Relaxed point defects in MgGa2O4 (P4122)

Each is one defect in a periodic cell, named by the atoms that it adds and removes. Nearby atoms may have rearranged, and its site needn't be the most stable one. Unless it was free, the lattice is the bulk crystal's, which may come from another functional.

One O vacancy (Ga32Mg16O63), relaxed in HSE06:
111
Lattice="5.8496 5.8496 -8.2641 5.8496 -5.8496 -8.2641 -5.8496 -5.8496 -8.2641" pbc="T T T"
Mg 4.406 -5.843 -22.721
O 4.35 -5.915 -20.665
Ga 4.355 -4.367 -19.637
O 2.854 -7.365 -18.672
O 5.908 -4.339 -18.592
Ga 7.267 -2.928 -18.593
O 5.917 -1.506 -18.597
O 2.852 -4.341 -18.501
Ga 4.375 -1.485 -17.556
O 1.528 -8.858 -16.605
O 1.512 -3.008 -16.616
O 7.36 -3.002 -16.612
Mg 0.002 -10.269 -16.524
O 1.513 -5.79 -16.534
O 4.344 -5.793 -16.515
Ga 2.925 -4.432 -16.53
Mg 5.852 -4.42 -16.53
O 4.343 -3.003 -16.437
Ga 1.476 -7.331 -15.495
Ga 1.473 -1.492 -15.5
Ga 7.332 -1.478 -15.494
O -0.05 -10.191 -14.468
Ga -1.436 -8.787 -14.457
O -0.064 -7.366 -14.457
Mg -1.432 -5.854 -14.463
Mg 4.42 -5.847 -14.457
O -0.061 -4.34 -14.467
O 3.006 -4.343 -14.545
O 5.792 -4.341 -14.467
Ga -1.424 -2.924 -14.463
Ga 4.433 -2.936 -14.457
O -0.066 -1.51 -14.458
O 5.781 -1.499 -14.459
Mg 4.376 -0.043 -14.462
O 3.006 -7.365 -14.378
O 2.994 -1.525 -14.377
O 8.851 -1.513 -14.384
Ga 7.133 1.481 -13.546
Ga 1.482 -4.368 -13.432
Ga 1.483 1.481 -13.421
O -1.502 -8.693 -12.478
O -1.516 -2.842 -12.485
O 4.344 -2.846 -12.478
Mg -0.003 -7.283 -12.398
Ga 2.927 -7.264 -12.39
O -1.515 -5.917 -12.407
O 1.514 -5.914 -12.394
O 4.344 -5.913 -12.399
Mg -0.001 -1.433 -12.399
Ga 2.927 -1.428 -12.392
Mg 5.862 -1.426 -12.394
Ga 8.765 -1.398 -12.402
O 1.519 -0.066 -12.39
O 4.344 -0.057 -12.419
O 7.361 -0.062 -12.39
O 1.518 -8.695 -12.312
O 7.363 -2.851 -12.31
O 1.515 -2.848 -12.314
Ga -1.489 -4.368 -11.383
Ga 4.375 -4.368 -11.355
Ga 4.375 1.479 -11.36
O -2.991 -7.353 -10.4
O 2.849 -7.362 -10.412
O 0.066 -4.341 -10.352
O 2.852 -1.511 -10.415
Mg 1.443 -5.852 -10.338
O 5.92 -4.34 -10.318
Ga 1.432 -2.925 -10.338
Ga 7.276 -2.924 -10.331
O 0.068 -1.517 -10.335
O 5.916 -1.512 -10.333
Mg 1.431 0.001 -10.331
Mg 7.285 0.006 -10.342
O 5.908 1.508 -10.318
Ga 7.274 2.919 -10.345
O 5.913 4.341 -10.327
O -2.99 -4.34 -10.237
O 2.849 -4.339 -10.24
O 2.848 1.509 -10.248
Ga -1.475 -1.479 -9.298
Ga 4.374 -1.483 -9.294
Ga 4.371 4.365 -9.293
O -4.325 -5.787 -8.261
O 1.493 -5.778 -8.266
O 4.34 -5.79 -8.259
Ga -2.921 -4.431 -8.263
Mg -0.003 -4.415 -8.345
O 1.494 -3.012 -8.347
O 1.51 0.057 -8.27
O 4.34 0.062 -8.259
Ga 2.926 1.417 -8.264
Mg 5.851 1.43 -8.265
O -1.484 -5.777 -8.231
Ga 2.928 -4.43 -8.246
O -1.479 -3.017 -8.16
O 4.344 -3.001 -8.185
O 4.338 2.843 -8.179
Ga 1.49 -1.489 -7.229
O -2.808 -4.345 -6.269
O 3.003 -4.333 -6.29
O 3.004 1.509 -6.284
Ga -1.433 -2.905 -6.19
O -0.062 -1.524 -6.191
O 3.004 -1.506 -6.118
Ga 1.488 1.481 -5.162
O -1.507 -2.85 -4.22
Mg 0.012 -1.436 -4.123
Ga 2.917 -1.437 -4.132
O 1.513 -0.058 -4.122
O 1.516 -2.837 -4.036
Mg 1.439 -0.003 -2.063
